Relaxed structures: ZnSe/In0.125Al0.25Ga0.625As on Ge(110)

Each layer is strained to the substrate's lattice, and an alloy is one quasirandom cell.

A superlattice of the two layers (Al8As32Ga20In4Se32Zn32), relaxed in r2SCAN:
128
Lattice="7.9903 0 0 0 11.3 0 0 0 32.2159" pbc="T T T"
Zn 4.002 0.011 0.905
Zn 7.984 0.008 0.937
Zn 4.008 5.657 0.93
Zn 7.977 5.655 0.918
Se 2 4.196 0.972
Se 5.99 4.187 1.013
Se 5.993 9.848 0.97
Se 1.997 9.865 0.988
Se 3.992 1.338 2.978
Se 7.984 1.345 2.993
Zn 1.995 2.746 2.973
Zn 5.985 2.749 2.999
Se 3.988 6.995 2.985
Se 7.985 6.992 2.979
Zn 1.991 8.406 2.967
Zn 5.987 8.404 2.964
Se 1.989 4.171 4.962
Se 5.983 4.178 4.978
Zn 3.984 5.587 4.978
Zn 7.982 5.587 4.977
Se 1.988 9.819 4.966
Se 5.984 9.819 4.963
Zn 3.985 11.233 4.977
Zn 7.981 11.231 4.978
Se 3.985 1.346 6.977
Se 7.981 1.352 6.965
Zn 1.989 2.763 6.968
Zn 5.981 2.761 6.971
Se 3.984 7 6.972
Se 7.981 6.998 6.977
Zn 1.988 8.411 6.968
Zn 5.982 8.411 6.968
Se 1.99 4.176 8.966
Se 5.982 4.179 8.958
Zn 3.985 5.592 8.97
Zn 7.982 5.59 8.979
Se 1.988 9.825 8.961
Se 5.983 9.824 8.964
Zn 3.985 11.237 8.978
Zn 7.981 11.234 8.951
Se 7.983 1.348 10.939
Zn 5.983 2.756 10.942
Se 3.988 1.343 10.984
Zn 1.991 2.758 10.961
Se 3.986 7.011 10.963
Se 7.983 7.002 10.981
Zn 1.987 8.418 10.961
Zn 5.986 8.418 10.966
Se 5.984 4.175 12.917
Zn 3.991 5.571 12.938
Zn 7.983 11.234 12.928
Se 2 4.171 12.954
Zn 7.987 5.574 12.973
Se 1.992 9.828 12.957
Se 5.989 9.818 12.973
Zn 3.992 11.234 12.989
Se 0.002 1.459 14.851
Se 3.99 6.986 14.937
Se 3.993 1.362 15.007
Zn 2.019 2.868 15.035
Zn 5.97 2.856 14.981
Se 0.009 7.024 14.965
Zn 2.018 8.445 14.981
Zn 5.975 8.445 15.014
As 5.997 4.35 16.862
As 2.003 4.271 17.006
As 2.092 9.776 16.968
As 5.906 9.816 16.988
In 0.021 11.277 17.032
Ga 0.016 5.681 17.062
Ga 3.989 5.679 17.055
Ga 3.98 11.254 17.07
As 3.905 1.394 19.035
In 5.975 2.936 19.023
As 0.004 7.134 19.042
As 3.999 7.112 19.05
As 0.102 1.481 19.119
Al 2.022 2.932 19.053
Al 2.016 8.532 19.055
Ga 5.982 8.533 19.058
Ga 3.99 0.042 21.078
Al 0.016 0.058 21.079
As 2.02 4.317 21.073
Ga 0.022 5.744 21.077
Ga 3.99 5.746 21.077
As 1.996 9.927 21.08
As 6.002 9.947 21.072
As 5.989 4.393 21.153
As 0.008 1.559 22.999
As 3.997 1.472 23.086
Al 2.02 2.925 23.086
Ga 5.979 2.919 23.081
As 0.018 7.144 23.086
As 3.989 7.124 23.079
Ga 2.016 8.527 23.079
Ga 5.984 8.523 23.078
As 5.999 4.369 25.039
Ga 3.993 0.036 25.089
In 0.021 0.066 25.117
As 2.007 4.295 25.124
Ga 0.021 5.74 25.094
Ga 3.99 5.739 25.101
As 2.093 9.838 25.118
As 5.917 9.863 25.12
As 3.905 1.387 27.126
As 0.007 7.116 27.133
Al 2.026 2.927 27.17
In 5.975 2.928 27.192
As 4.002 7.082 27.164
Al 2.022 8.508 27.166
Ga 5.982 8.508 27.157
As 0.106 1.479 27.275
Ga 3.986 0.048 29.17
Al 0.021 0.057 29.229
As 2.013 4.318 29.191
Ga 0.026 5.758 29.181
Ga 3.986 5.758 29.22
As 1.999 9.923 29.18
As 6.002 9.956 29.152
As 5.997 4.402 29.32
Al 1.997 2.849 31.148
Ga 2.001 8.485 31.141
Ga 5.996 8.482 31.104
As 0.013 1.446 31.227
As 3.988 1.446 31.178
Ga 5.997 2.813 31.158
As 0.009 7.109 31.21
As 3.993 7.119 31.232
